Relaxed structures from a DFT study of these cases:
- a 2-atom Ta cluster on monolayer h-BN
- a single Ta adatom on monolayer h-BN
- a 3-atom Ta cluster on monolayer h-BN
- a 4-atom Ta cluster on monolayer h-BN
- a 5-atom Ta cluster on monolayer h-BN
- a 6-atom Ta cluster on monolayer h-BN

They can include metastable forms and reference structures, such as a clean host or a free molecule. Learned potentials proposed many of the starting structures, and made any amorphous part.

A slab (B25N25Ta4), relaxed in PBEsol:
54
Lattice="12.5185 0 0 6.2592 10.8413 0 0 0 18.5311" pbc="T T F"
B 10.018 0 1.94
B 12.515 0 1.941
N 11.267 0.723 1.924
B 11.267 2.17 1.91
N 10.019 2.893 1.915
N 12.515 2.893 1.915
B 10.017 4.338 1.903
B 12.516 4.338 1.902
N 8.767 5.061 1.915
N 11.267 5.059 1.882
N 13.766 5.061 1.915
B 6.261 6.508 1.94
B 8.765 6.504 1.91
B 11.267 6.502 1.903
B 13.769 6.504 1.909
B 16.272 6.508 1.94
N 5.007 7.228 1.92
N 7.511 7.227 1.924
N 10.015 7.223 1.916
N 12.518 7.223 1.915
N 15.022 7.227 1.923
B 5.007 8.673 1.909
B 7.509 8.67 1.941
B 15.024 8.67 1.94
N 6.259 9.396 1.92
N 16.274 9.396 1.92
N 1.245 0.725 2
N 8.769 0.725 2
B 8.768 2.179 2.011
B 13.765 2.179 2.011
B 7.523 4.336 2.011
B 15.01 4.335 2.01
B 5.008 4.35 2.02
N 3.751 5.064 1.999
N 6.264 5.064 1.999
B 10.022 8.663 2.011
B 12.512 8.663 2.011
N 8.762 9.389 2
N 13.772 9.389 1.999
B 8.751 10.835 2.021
B 13.782 10.835 2.021
N 2.481 2.904 2.124
N 7.534 2.904 2.125
N 11.267 9.37 2.125
N 3.731 0.709 2.193
N 6.283 0.709 2.193
N 5.007 2.919 2.192
B 3.734 2.181 2.4
B 6.281 2.181 2.401
B 11.267 10.816 2.401
Ta 3.748 0.72 4.513
Ta 6.267 0.719 4.513
Ta 5.007 2.901 4.511
Ta 5.007 1.448 6.678

A slab (B25N25Ta4), relaxed in rev-vdW-DF2:
54
Lattice="12.5465 0 0 6.2732 10.8656 0 0 0 18.5725" pbc="T T F"
B 10.04 0 1.948
B 12.543 0 1.948
N 11.292 0.724 1.935
B 11.291 2.175 1.924
N 10.041 2.9 1.93
N 12.542 2.9 1.93
B 10.04 4.348 1.921
B 12.544 4.348 1.921
N 8.786 5.073 1.93
N 11.292 5.071 1.906
N 13.798 5.073 1.93
B 6.275 6.522 1.948
B 8.784 6.519 1.924
B 11.292 6.517 1.921
B 13.8 6.519 1.924
B 16.309 6.522 1.948
N 5.019 7.244 1.93
N 7.527 7.244 1.935
N 10.037 7.239 1.93
N 12.547 7.239 1.93
N 15.056 7.244 1.935
B 5.018 8.693 1.923
B 7.527 8.69 1.948
B 15.057 8.69 1.948
N 6.273 9.416 1.93
N 16.311 9.417 1.93
N 1.249 0.726 1.999
N 8.787 0.725 1.999
B 8.787 2.183 2.01
B 13.796 2.183 2.009
B 7.539 4.346 2.01
B 15.045 4.345 2.009
B 5.019 4.358 2.019
N 3.761 5.074 1.999
N 6.277 5.074 1.999
B 10.043 8.683 2.01
B 12.54 8.683 2.01
N 8.782 9.412 1.999
N 13.802 9.412 1.999
B 8.772 10.86 2.02
B 13.812 10.859 2.019
N 2.489 2.909 2.111
N 7.549 2.91 2.111
N 11.292 9.393 2.112
N 3.742 0.711 2.195
N 6.295 0.712 2.196
N 5.019 2.922 2.195
B 3.742 2.186 2.378
B 6.296 2.186 2.378
B 11.292 10.84 2.378
Ta 3.754 0.719 4.566
Ta 6.282 0.719 4.566
Ta 5.019 2.909 4.565
Ta 5.018 1.45 6.74

A slab (B25N25Ta5, net moment 1 μB), relaxed in r2SCAN+rVV10:
55
Lattice="12.4975 0 0 6.2488 10.8232 0 0 0 18.5" pbc="T T F"
B 2.499 0.001 1.923
N 1.25 0.722 1.936
N 3.749 0.722 1.94
N 2.5 2.886 1.946
B 2.499 4.331 1.923
N 3.746 5.052 1.919
N 13.751 5.052 1.921
B 13.75 6.495 1.892
B 16.244 6.495 1.89
N 4.995 7.218 1.892
N 12.501 7.217 1.896
N 14.997 7.215 1.863
B 7.495 8.665 1.925
B 10.001 8.666 1.929
B 12.501 8.659 1.889
B 14.997 8.657 1.869
B 17.493 8.659 1.884
N 6.248 9.382 1.907
N 8.748 9.382 1.916
N 11.249 9.382 1.911
N 13.747 9.376 1.877
N 16.247 9.376 1.872
B 6.248 10.821 1.938
B 11.248 10.821 1.944
N 6.249 0.716 2.001
N 11.248 0.716 1.991
B 1.254 2.163 1.963
B 3.745 2.163 1.965
N 4.994 2.887 2.028
N 12.503 2.887 2.027
B 4.993 4.34 2.015
B 12.504 4.34 2.016
B 6.235 6.494 1.983
B 8.748 6.514 1.98
B 11.261 6.494 1.989
N 7.493 7.222 1.968
N 10.004 7.223 1.975
B 13.759 10.814 1.979
B 16.235 10.814 1.973
N 8.749 0.694 2.071
B 6.234 2.152 2.059
B 11.261 2.152 2.056
N 6.228 5.063 2.1
N 11.269 5.063 2.103
N 8.748 5.083 2.159
N 7.473 2.87 2.273
N 10.024 2.87 2.274
B 7.475 4.347 2.388
B 10.021 4.347 2.39
B 8.749 2.11 2.473
Ta 8.75 5.179 4.429
Ta 7.501 2.936 4.551
Ta 9.996 2.943 4.553
Ta 8.749 1.817 6.611
Ta 8.738 4.15 6.798

A slab (B25N25Ta5, net moment 1 μB), relaxed in r2SCAN+rVV10:
55
Lattice="12.4975 0 0 6.2488 10.8232 0 0 0 18.5" pbc="T T F"
N 3.749 0.722 1.839
B 4.998 8.655 1.831
B 9.998 8.663 1.828
B 14.999 8.655 1.831
N 6.25 9.375 1.832
N 8.749 9.379 1.812
N 11.248 9.379 1.812
N 13.746 9.374 1.831
N 16.247 9.372 1.82
B 8.75 10.821 1.835
B 11.246 10.82 1.832
N 1.253 0.717 1.895
N 6.245 0.717 1.888
B 3.749 2.164 1.916
N 3.749 5.057 1.928
B 16.247 6.497 1.888
N 4.997 7.217 1.863
N 9.998 7.222 1.906
N 14.999 7.217 1.864
B 7.496 8.66 1.853
B 12.5 8.66 1.852
B 6.244 10.812 1.909
B 13.752 10.812 1.906
B 16.247 10.808 1.944
N 8.744 0.693 2.019
N 11.252 0.693 2.02
B 1.275 2.155 1.984
B 6.224 2.155 1.971
N 2.508 2.889 1.976
N 4.991 2.889 1.971
B 4.993 4.344 2.008
B 15.003 4.343 2.011
B 6.235 6.494 1.982
B 8.745 6.519 2.035
B 11.251 6.518 2.034
B 13.761 6.493 1.984
N 7.495 7.221 1.954
N 12.502 7.221 1.954
N 6.22 5.07 2.127
N 13.776 5.069 2.132
N 7.462 2.876 2.161
N 9.998 2.866 2.192
N 12.535 2.876 2.18
B 8.721 2.134 2.275
B 11.275 2.132 2.288
N 8.73 5.096 2.316
N 11.267 5.096 2.314
B 7.454 4.337 2.436
B 12.543 4.338 2.443
B 9.998 4.327 2.518
Ta 9.993 2.62 4.352
Ta 7.444 2.863 4.431
Ta 12.53 2.866 4.448
Ta 8.708 4.975 4.526
Ta 11.286 4.987 4.526

A slab (B25N25Ta5, net moment 1 μB), relaxed in r2SCAN+rVV10:
55
Lattice="12.4975 0 0 6.2488 10.8232 0 0 0 18.5" pbc="T T F"
B 4.999 0.002 1.88
B 7.499 0 1.874
B 9.997 0 1.915
B 12.496 0.003 1.939
N 1.25 0.72 1.912
N 3.748 0.72 1.858
N 6.248 0.722 1.863
N 8.748 0.719 1.886
N 11.248 0.718 1.926
B 1.255 2.16 1.934
B 3.751 2.163 1.865
B 6.247 2.164 1.879
N 2.502 2.885 1.899
N 5 2.888 1.858
N 7.499 2.886 1.937
B 2.507 4.327 1.936
B 4.999 4.332 1.896
N 3.75 5.051 1.914
N 6.244 5.059 1.944
B 16.244 6.494 1.942
N 15 7.217 1.93
B 14.997 8.66 1.917
N 8.738 9.38 1.945
N 11.248 9.38 1.938
N 13.749 9.382 1.888
N 16.245 9.381 1.928
B 8.746 10.822 1.896
B 8.756 2.158 1.954
B 11.244 2.156 1.996
N 12.503 2.879 2.006
B 7.49 4.332 1.978
N 13.757 5.05 2.008
B 13.752 6.501 1.999
N 4.992 7.219 1.999
B 9.992 8.665 1.979
B 12.507 8.655 1.955
B 17.489 8.663 1.985
N 6.242 9.384 1.998
N 10 2.868 2.055
B 12.521 4.315 2.052
B 6.233 6.499 2.093
N 12.514 7.223 2.057
B 7.487 8.669 2.093
N 8.728 5.035 2.2
N 10.001 7.241 2.2
B 10.002 4.302 2.347
N 11.281 5.031 2.257
B 11.273 6.504 2.349
N 7.455 7.24 2.348
B 8.74 6.498 2.597
Ta 8.648 4.773 4.453
Ta 10.187 7.442 4.452
Ta 11.182 5.09 4.567
Ta 7.711 7.092 4.861
Ta 9.514 6.052 6.469

A slab (B25N25Ta5, net moment 1 μB), relaxed in PBEsol:
55
Lattice="12.5185 0 0 6.2592 10.8413 0 0 0 18.5311" pbc="T T F"
B 5.006 8.669 1.827
B 10.015 8.679 1.837
B 15.024 8.669 1.827
N 6.26 9.39 1.833
N 8.763 9.396 1.819
N 11.266 9.396 1.819
N 13.769 9.389 1.832
N 16.274 9.387 1.824
B 8.765 10.839 1.847
B 11.265 10.838 1.845
N 1.256 0.716 1.902
N 3.756 0.723 1.866
N 6.255 0.715 1.897
N 3.756 5.065 1.936
B 16.274 6.507 1.879
N 5.005 7.229 1.851
N 7.508 7.234 1.949
N 10.015 7.237 1.923
N 15.024 7.228 1.852
B 7.51 8.674 1.852
B 12.52 8.674 1.852
B 6.256 10.828 1.917
B 13.773 10.828 1.913
N 8.758 0.692 2.035
N 11.271 0.692 2.039
B 1.278 2.156 2.003
B 3.756 2.166 1.958
B 6.234 2.156 1.997
N 2.513 2.893 2.019
N 4.998 2.893 2.017
B 5.001 4.351 2.024
B 15.028 4.351 2.027
B 6.246 6.505 1.97
B 8.761 6.532 2.044
B 11.269 6.532 2.045
B 13.784 6.505 1.974
N 12.522 7.233 1.952
B 16.274 10.824 1.96
N 7.475 2.885 2.144
N 6.23 5.08 2.116
N 13.799 5.08 2.122
N 10.015 2.871 2.153
N 12.554 2.885 2.154
B 8.733 2.141 2.262
B 11.296 2.141 2.266
N 8.747 5.105 2.313
N 11.283 5.104 2.315
B 7.466 4.346 2.424
B 12.563 4.346 2.43
B 10.015 4.326 2.508
Ta 10.012 2.596 4.282
Ta 7.444 2.898 4.389
Ta 12.576 2.899 4.401
Ta 8.7 4.942 4.507
Ta 11.326 4.947 4.508

A slab (B25N25Ta5, net moment 1 μB), relaxed in rev-vdW-DF2:
55
Lattice="12.5465 0 0 6.2732 10.8656 0 0 0 18.5725" pbc="T T F"
B 5.018 8.689 1.846
B 10.037 8.697 1.846
B 15.057 8.689 1.845
N 6.274 9.411 1.848
N 8.783 9.416 1.828
N 11.291 9.416 1.827
N 13.8 9.411 1.846
N 16.311 9.409 1.841
B 8.785 10.863 1.846
B 11.29 10.862 1.845
N 1.258 0.719 1.894
N 3.764 0.725 1.86
N 6.269 0.718 1.893
B 3.764 2.172 1.943
N 3.764 5.076 1.94
B 16.31 6.522 1.897
N 5.016 7.245 1.874
N 15.058 7.245 1.873
N 10.037 7.251 1.93
B 7.527 8.693 1.865
B 12.548 8.693 1.864
B 6.271 10.854 1.916
B 13.803 10.854 1.914
N 8.778 0.697 2.028
N 11.296 0.697 2.028
B 1.28 2.162 1.993
B 6.248 2.162 1.991
N 2.517 2.899 2.001
N 5.01 2.899 2.001
B 5.013 4.36 2.021
B 15.062 4.36 2.021
B 6.26 6.519 1.985
B 8.78 6.544 2.05
B 11.295 6.544 2.049
B 13.814 6.519 1.985
N 7.524 7.249 1.962
N 12.55 7.249 1.96
B 16.31 10.849 1.959
N 6.245 5.089 2.123
N 13.829 5.089 2.123
B 8.755 2.147 2.248
B 11.319 2.147 2.248
N 7.492 2.889 2.165
N 10.037 2.88 2.166
N 12.582 2.889 2.168
N 8.766 5.115 2.327
N 11.309 5.115 2.325
B 7.483 4.355 2.431
B 12.591 4.355 2.431
B 10.037 4.34 2.518
Ta 10.037 2.599 4.318
Ta 7.466 2.904 4.449
Ta 12.606 2.905 4.453
Ta 11.36 4.966 4.549
Ta 8.716 4.962 4.55

A slab (B25N25Ta5, net moment 1 μB), relaxed in PBEsol:
55
Lattice="12.5185 0 0 6.2592 10.8413 0 0 0 18.5311" pbc="T T F"
B 2.501 0 1.902
B 5.008 0.002 1.898
B 7.512 0 1.882
B 10.014 -0.001 1.907
B 12.517 0.002 1.928
N 1.252 0.722 1.907
N 3.755 0.721 1.868
N 6.259 0.723 1.88
N 8.762 0.72 1.891
N 11.266 0.719 1.918
B 1.257 2.163 1.927
B 3.758 2.167 1.867
B 6.257 2.167 1.897
N 2.506 2.89 1.893
N 5.008 2.892 1.868
B 2.511 4.334 1.927
B 5.006 4.339 1.901
N 3.756 5.06 1.908
B 16.271 6.505 1.929
N 15.025 7.23 1.92
B 15.022 8.675 1.908
N 13.773 9.398 1.893
N 16.272 9.397 1.913
B 8.771 2.161 1.971
B 11.262 2.159 1.996
N 7.511 2.89 1.961
N 12.524 2.883 2
B 7.5 4.339 1.998
B 12.543 4.322 2.044
N 6.252 5.067 1.959
N 13.78 5.059 2.001
B 13.776 6.513 1.999
N 5.001 7.231 1.984
B 10.008 8.681 2.001
B 12.529 8.67 1.973
B 17.519 8.677 1.969
N 6.253 9.4 1.983
N 8.753 9.398 1.961
N 11.267 9.397 1.964
N 10.017 2.87 2.073
B 6.244 6.511 2.092
N 12.537 7.236 2.076
B 7.499 8.683 2.092
N 8.742 5.046 2.206
N 11.301 5.04 2.248
N 10.016 7.252 2.208
N 7.469 7.252 2.337
B 10.021 4.309 2.37
B 11.293 6.513 2.372
B 8.751 6.511 2.599
Ta 8.673 4.77 4.429
Ta 10.217 7.446 4.433
Ta 11.21 5.09 4.522
Ta 7.744 7.09 4.883
Ta 9.546 6.047 6.438

A slab (B25N25Ta5, net moment 1 μB), relaxed in rev-vdW-DF2:
55
Lattice="12.5465 0 0 6.2732 10.8656 0 0 0 18.5725" pbc="T T F"
B 2.507 -0.001 1.922
B 5.018 0.003 1.917
B 7.528 0 1.897
B 10.036 -0.001 1.915
B 12.545 0 1.935
N 1.254 0.723 1.922
N 3.763 0.723 1.895
N 6.273 0.725 1.901
N 8.782 0.722 1.903
N 11.292 0.721 1.924
B 1.26 2.168 1.937
B 3.766 2.172 1.893
B 6.271 2.172 1.917
N 2.511 2.896 1.911
N 5.019 2.899 1.895
B 2.517 4.344 1.936
B 5.018 4.349 1.921
N 3.765 5.071 1.92
B 16.309 6.52 1.933
N 15.058 7.246 1.921
B 15.056 8.694 1.914
N 13.803 9.419 1.902
N 16.308 9.418 1.919
B 8.789 2.166 1.972
B 11.288 2.164 1.989
N 7.527 2.897 1.972
N 12.551 2.891 1.993
B 7.516 4.348 2.013
B 12.569 4.333 2.028
N 6.267 5.078 1.974
N 13.809 5.07 1.992
B 13.807 6.527 1.987
N 5.013 7.247 1.978
B 10.029 8.702 2.013
B 12.555 8.69 1.971
B 17.559 8.696 1.967
N 6.267 9.419 1.981
N 8.773 9.418 1.975
N 11.292 9.418 1.972
N 10.039 2.88 2.055
B 6.262 6.528 2.086
N 12.563 7.251 2.054
B 7.515 8.698 2.087
N 8.762 5.056 2.229
N 11.323 5.053 2.23
N 10.039 7.269 2.229
B 10.043 4.319 2.338
B 11.318 6.527 2.338
N 7.491 7.265 2.314
B 8.768 6.528 2.601
Ta 8.732 4.766 4.486
Ta 10.276 7.441 4.485
Ta 11.273 5.081 4.55
Ta 7.802 7.086 5.016
Ta 9.635 6.028 6.519

A slab (B25N25Ta6), relaxed in r2SCAN+rVV10:
56
Lattice="12.4975 0 0 6.2488 10.8232 0 0 0 18.5" pbc="T T F"
N 1.243 0.726 1.821
B 13.744 2.167 1.803
N 2.495 2.89 1.779
N 12.498 2.889 1.817
B 2.496 4.324 1.828
B 5.005 4.325 1.801
B 7.504 4.333 1.793
B 10.001 4.333 1.843
B 12.495 4.327 1.85
N 3.753 5.042 1.824
N 6.252 5.049 1.751
N 8.752 5.052 1.792
B 6.255 6.491 1.756
B 8.753 6.494 1.822
N 5.002 7.211 1.797
N 7.501 7.217 1.787
B 2.493 0.013 1.903
B 12.498 0.016 1.928
B 3.735 2.16 1.87
B 11.257 2.167 1.931
N 4.997 2.888 1.882
N 7.505 2.893 1.887
N 10.002 2.891 1.922
N 11.249 5.048 1.859
N 13.747 5.046 1.893
B 3.772 6.471 1.947
N 9.997 7.212 1.932
B 7.502 8.658 1.866
N 6.252 9.382 1.928
N 8.74 9.383 1.928
N 3.721 0.738 1.978
B 6.251 2.183 1.98
B 8.754 2.192 2.044
B 11.255 6.487 1.979
B 5.017 8.645 1.95
B 9.977 8.65 2.021
N 11.267 0.739 2.05
B 13.725 6.468 2.11
N 12.493 7.182 2.167
N 16.29 9.377 2.224
N 6.23 0.768 2.261
N 15.026 7.156 2.281
N 11.203 9.371 2.272
B 4.94 0.028 2.409
B 10.039 0.023 2.396
N 8.764 0.77 2.372
N 13.743 9.359 2.364
B 12.462 8.626 2.505
B 15.026 8.632 2.519
B 7.487 0.011 2.579
Ta 16.556 9.339 4.435
Ta 6.049 0.858 4.47
Ta 15.357 7.234 4.544
Ta 13.705 9.28 4.543
Ta 11.137 9.609 4.51
Ta 8.745 0.614 4.584

A slab (B25N25Ta6), relaxed in r2SCAN+rVV10:
56
Lattice="12.4975 0 0 6.2488 10.8232 0 0 0 18.5" pbc="T T F"
N 2.499 2.886 1.947
N 12.508 2.89 1.916
B 2.499 4.329 1.931
B 12.502 4.331 1.929
N 3.748 5.052 1.938
N 13.749 5.052 1.916
B 3.749 6.495 1.932
B 13.748 6.494 1.924
N 4.999 7.216 1.948
N 12.498 7.215 1.939
N 14.997 7.214 1.917
B 14.997 8.654 1.931
N 16.249 9.369 1.917
N 1.252 0.721 2.009
N 3.749 0.721 1.997
N 6.249 0.719 2.034
B 1.253 2.164 1.958
B 3.743 2.163 1.984
B 11.262 2.182 2.008
N 4.99 2.888 2.006
B 4.992 4.333 1.983
B 10.006 4.331 2.036
N 6.242 5.058 2.003
N 8.751 5.052 2.028
N 11.25 5.051 1.959
B 6.247 6.5 1.982
B 8.75 6.495 2.001
B 11.248 6.495 1.96
N 7.499 7.216 1.994
N 9.999 7.215 1.987
B 5.001 8.656 1.959
B 7.501 8.658 2.006
B 9.999 8.658 1.996
B 12.497 8.657 1.962
N 6.25 9.379 2.009
N 8.749 9.379 2.011
N 11.248 9.379 1.99
N 13.748 9.378 1.962
B 8.75 10.821 2.007
B 11.248 10.821 2.006
B 13.75 10.815 2.041
B 16.239 10.802 2.008
N 8.759 0.708 2.076
N 11.249 0.721 2.106
B 6.228 2.161 2.079
N 10.015 2.884 2.071
B 7.492 4.349 2.075
B 6.259 10.817 2.053
N 7.466 2.905 2.193
B 8.742 2.169 2.374
Ta 9.979 1.449 4.265
Ta 7.643 2.817 4.562
Ta 8.134 0.748 5.936
Ta 9.694 3.408 5.927
Ta 10.274 1.286 7.197
Ta 8.047 2.593 7.665

A slab (B25N25Ta6, net moment 2 μB), relaxed in r2SCAN+rVV10:
56
Lattice="12.4975 0 0 6.2488 10.8232 0 0 0 18.5" pbc="T T F"
N 13.748 9.384 1.742
B 7.505 0.003 1.786
B 10.001 0.004 1.819
N 8.751 0.724 1.788
B 8.752 2.166 1.841
N 8.751 5.049 1.823
B 8.749 6.489 1.81
B 11.242 6.494 1.827
N 7.5 7.207 1.83
N 9.999 7.209 1.782
N 12.492 7.223 1.818
N 14.994 7.22 1.794
B 12.497 8.666 1.793
B 14.998 8.665 1.752
N 16.249 9.381 1.786
N 6.258 0.725 1.884
N 11.244 0.723 1.93
N 7.504 2.887 1.924
N 9.996 2.888 1.858
B 7.506 4.336 1.937
B 9.995 4.328 1.851
N 11.243 5.054 1.891
B 6.263 6.487 1.937
B 13.738 6.524 1.94
N 5.002 7.217 1.935
B 7.507 8.647 1.908
B 9.987 8.649 1.869
B 17.497 8.662 1.87
N 6.247 9.372 1.932
N 11.249 9.377 1.876
B 6.274 2.155 2.044
B 11.245 2.175 1.977
B 16.244 6.516 1.951
N 8.748 9.347 1.98
B 11.265 10.816 1.979
B 18.729 10.81 2.019
B 12.463 4.324 2.11
N 6.275 5.059 2.062
N 12.466 2.899 2.166
N 3.768 5.089 2.221
N 1.22 0.689 2.267
N 3.781 0.681 2.259
N 13.71 5.106 2.281
N 2.479 2.893 2.368
N 5.047 2.875 2.372
B 5.038 4.353 2.399
B 8.744 10.759 2.408
B 13.702 2.15 2.503
B 14.989 4.369 2.524
B 3.752 2.147 2.578
Ta 3.864 5.335 4.431
Ta 1.391 0.51 4.507
Ta 3.766 0.479 4.47
Ta 13.943 5.352 4.543
Ta 2.391 2.897 4.55
Ta 4.904 2.938 4.582

A slab (B25N25Ta6), relaxed in r2SCAN+rVV10:
56
Lattice="12.4975 0 0 6.2488 10.8232 0 0 0 18.5" pbc="T T F"
N 11.248 0.722 1.932
B 11.247 2.167 1.91
N 10.002 2.888 1.911
N 12.492 2.889 1.906
B 10 4.33 1.901
B 12.494 4.331 1.896
N 8.751 5.053 1.916
N 11.247 5.051 1.882
N 13.742 5.054 1.906
B 8.75 6.493 1.921
B 11.248 6.492 1.901
B 13.745 6.494 1.91
N 4.999 7.216 1.945
N 7.498 7.216 1.946
N 9.998 7.211 1.916
N 12.498 7.211 1.911
N 14.997 7.215 1.932
B 4.999 8.659 1.939
N 6.248 9.38 1.945
N 16.248 9.379 1.943
B 10.002 -0.001 1.953
B 12.492 0 1.952
N 1.242 0.724 1.992
N 8.756 0.722 1.999
B 8.754 2.173 1.996
B 13.742 2.179 1.995
B 4.998 4.346 1.992
B 7.512 4.327 1.995
B 14.982 4.327 1.996
N 3.744 5.056 1.992
N 6.253 5.055 2
B 6.25 6.499 1.961
B 16.244 6.498 1.952
B 10.006 8.648 1.995
B 12.493 8.649 1.996
B 7.495 8.655 1.961
B 14.999 8.655 1.953
N 8.747 9.374 2
N 13.75 9.373 1.999
B 8.733 10.816 1.991
N 2.475 2.9 2.093
N 7.519 2.897 2.078
N 11.249 9.357 2.077
B 13.766 10.812 2.05
N 3.727 0.706 2.153
N 6.278 0.705 2.242
N 5.002 2.914 2.153
B 3.726 2.178 2.394
B 6.275 2.182 2.361
B 11.246 10.792 2.361
Ta 3.632 0.667 4.43
Ta 4.987 3.014 4.43
Ta 6.138 0.785 4.581
Ta 4.046 1.992 6.675
Ta 6.511 2.082 6.877
Ta 11.45 10.636 6.877

A slab (B25N25Ta6), relaxed in PBEsol:
56
Lattice="12.5185 0 0 6.2592 10.8413 0 0 0 18.5311" pbc="T T F"
B 7.519 0.001 1.817
B 10.018 0.003 1.818
N 8.766 0.724 1.798
B 8.767 2.169 1.847
B 10.011 4.335 1.849
N 8.764 5.058 1.829
B 8.765 6.5 1.825
B 11.263 6.506 1.85
N 7.514 7.22 1.841
N 10.015 7.223 1.816
N 15.023 7.241 1.779
B 12.519 8.679 1.842
B 15.024 8.681 1.754
N 13.77 9.401 1.776
N 16.279 9.399 1.777
N 6.27 0.723 1.934
N 11.263 0.722 1.929
N 7.516 2.89 1.936
N 10.011 2.892 1.85
B 7.518 4.342 1.938
N 11.259 5.062 1.889
B 6.274 6.499 1.926
B 16.271 6.532 1.909
N 5.013 7.232 1.907
N 12.511 7.239 1.861
B 5.009 8.678 1.858
B 7.52 8.661 1.935
B 10.005 8.662 1.924
N 6.259 9.387 1.941
N 11.268 9.393 1.94
B 11.263 2.176 1.962
N 6.283 5.067 2.049
B 13.768 6.538 1.972
N 8.763 9.359 2.04
B 11.29 10.83 2.044
B 18.76 10.826 2.029
B 6.286 2.159 2.068
N 12.486 2.898 2.131
B 12.487 4.327 2.074
N 3.771 5.095 2.143
N 13.737 5.099 2.19
N 1.224 0.69 2.272
N 3.785 0.682 2.314
N 2.483 2.897 2.315
N 5.052 2.884 2.362
B 5.037 4.365 2.364
B 15.012 4.376 2.442
B 13.722 2.158 2.476
B 8.754 10.776 2.452
B 3.754 2.163 2.573
Ta 3.854 5.406 4.328
Ta 13.954 5.375 4.424
Ta 3.761 0.548 4.487
Ta 1.361 0.586 4.486
Ta 2.364 2.965 4.469
Ta 4.883 3.008 4.546

A slab (B25N25Ta6, net moment 2 μB), relaxed in rev-vdW-DF2:
56
Lattice="12.5465 0 0 6.2732 10.8656 0 0 0 18.5725" pbc="T T F"
B 7.535 0.003 1.798
B 10.04 0.004 1.824
N 8.786 0.726 1.799
N 8.784 5.069 1.841
B 8.783 6.515 1.825
B 11.287 6.519 1.843
N 7.529 7.236 1.84
N 10.037 7.238 1.801
N 12.541 7.252 1.833
N 15.053 7.251 1.807
B 12.546 8.699 1.805
B 15.057 8.699 1.76
N 13.801 9.421 1.754
N 16.313 9.419 1.788
N 6.283 0.726 1.901
N 11.289 0.725 1.935
B 8.787 2.174 1.853
N 7.533 2.897 1.935
N 10.036 2.899 1.873
B 10.034 4.345 1.868
B 7.535 4.352 1.945
N 11.286 5.073 1.909
B 6.286 6.513 1.936
N 5.022 7.246 1.925
B 5.019 8.696 1.866
B 7.535 8.681 1.914
B 10.027 8.683 1.884
N 6.272 9.409 1.932
N 11.293 9.415 1.89
B 11.29 2.183 1.985
B 16.308 6.543 1.953
B 13.793 6.55 1.956
N 8.783 9.384 1.994
B 11.311 10.857 1.999
B 18.803 10.852 2.023
B 6.299 2.163 2.055
B 12.514 4.341 2.119
N 6.296 5.078 2.059
N 12.517 2.909 2.173
N 3.782 5.108 2.212
N 1.227 0.692 2.273
N 3.794 0.684 2.284
N 13.766 5.123 2.281
N 2.49 2.904 2.375
N 5.065 2.888 2.374
B 5.053 4.369 2.372
B 8.776 10.802 2.413
B 13.756 2.159 2.504
B 15.049 4.388 2.522
B 3.768 2.159 2.583
Ta 3.878 5.357 4.437
Ta 1.385 0.523 4.523
Ta 3.779 0.48 4.494
Ta 2.4 2.913 4.558
Ta 4.922 2.964 4.598
Ta 14 5.371 4.556

A slab (B25N25Ta6), relaxed in PBEsol:
56
Lattice="12.5185 0 0 6.2592 10.8413 0 0 0 18.5311" pbc="T T F"
B 10.018 0 1.945
B 12.514 0.001 1.941
N 11.266 0.723 1.919
B 11.266 2.17 1.897
N 10.018 2.893 1.902
N 12.513 2.894 1.896
B 10.017 4.337 1.89
B 12.514 4.339 1.883
N 8.766 5.061 1.91
N 11.265 5.06 1.865
N 13.765 5.062 1.896
B 8.764 6.504 1.913
B 11.267 6.503 1.89
B 13.768 6.504 1.897
B 16.271 6.509 1.941
N 5.007 7.228 1.932
N 7.511 7.228 1.94
N 10.014 7.224 1.91
N 12.518 7.224 1.902
N 15.022 7.228 1.918
B 5.007 8.673 1.923
B 15.024 8.67 1.945
N 6.259 9.396 1.932
N 16.275 9.395 1.931
N 1.244 0.726 1.992
N 8.772 0.723 2.01
B 8.769 2.177 2.006
B 13.764 2.183 1.999
B 7.524 4.334 2.007
B 15.006 4.334 1.999
B 5.005 4.353 2.009
N 3.749 5.065 1.992
N 6.264 5.064 2.012
B 6.26 6.509 1.957
B 7.508 8.67 1.957
B 10.024 8.663 2.007
B 12.514 8.664 2.006
N 8.761 9.39 2.012
N 13.774 9.388 2.01
B 8.747 10.835 2.009
N 2.478 2.906 2.116
N 7.534 2.902 2.108
N 11.268 9.37 2.108
B 13.79 10.83 2.074
N 3.733 0.709 2.169
N 5.009 2.917 2.17
N 6.291 0.704 2.282
B 3.732 2.182 2.418
B 6.286 2.188 2.41
B 11.263 10.808 2.41
Ta 3.65 0.651 4.422
Ta 5.016 3.018 4.422
Ta 6.143 0.79 4.579
Ta 4.024 2.013 6.652
Ta 6.478 2.092 6.899
Ta 11.442 10.69 6.899

A slab (B25N25Ta6), relaxed in rev-vdW-DF2:
56
Lattice="12.5465 0 0 6.2732 10.8656 0 0 0 18.5725" pbc="T T F"
N 11.292 0.725 1.938
B 11.291 2.175 1.919
N 10.04 2.899 1.918
N 12.542 2.901 1.922
B 10.039 4.347 1.908
B 12.543 4.348 1.911
N 8.786 5.073 1.92
N 11.29 5.072 1.893
N 13.796 5.073 1.922
B 8.784 6.518 1.923
B 11.292 6.517 1.908
B 13.799 6.519 1.919
N 5.019 7.244 1.946
N 7.528 7.243 1.947
N 10.037 7.24 1.919
N 12.547 7.24 1.918
N 15.055 7.243 1.938
B 5.018 8.693 1.94
N 6.273 9.417 1.946
N 16.311 9.417 1.949
B 10.041 0 1.958
B 12.542 0.001 1.955
N 1.248 0.727 1.998
N 8.79 0.725 2.008
B 8.788 2.181 2
B 13.796 2.187 2.011
B 7.54 4.343 1.996
B 15.041 4.343 2.011
B 5.017 4.362 2.005
N 3.758 5.075 1.998
N 6.278 5.074 2.002
B 6.274 6.524 1.961
B 16.308 6.523 1.955
B 7.524 8.689 1.961
B 10.046 8.683 1.996
B 12.542 8.684 2
B 15.058 8.689 1.958
N 8.781 9.411 2.002
N 13.805 9.41 2.008
B 8.768 10.859 2.005
N 2.486 2.911 2.12
N 7.548 2.907 2.083
N 11.293 9.394 2.083
B 13.819 10.855 2.063
N 3.743 0.711 2.166
N 5.02 2.922 2.166
N 6.301 0.708 2.263
B 3.743 2.185 2.406
B 6.299 2.192 2.374
B 11.288 10.833 2.373
Ta 3.663 0.648 4.454
Ta 5.034 3.023 4.454
Ta 6.167 0.785 4.605
Ta 4.048 2.009 6.698
Ta 6.524 2.082 6.937
Ta 11.496 10.693 6.937
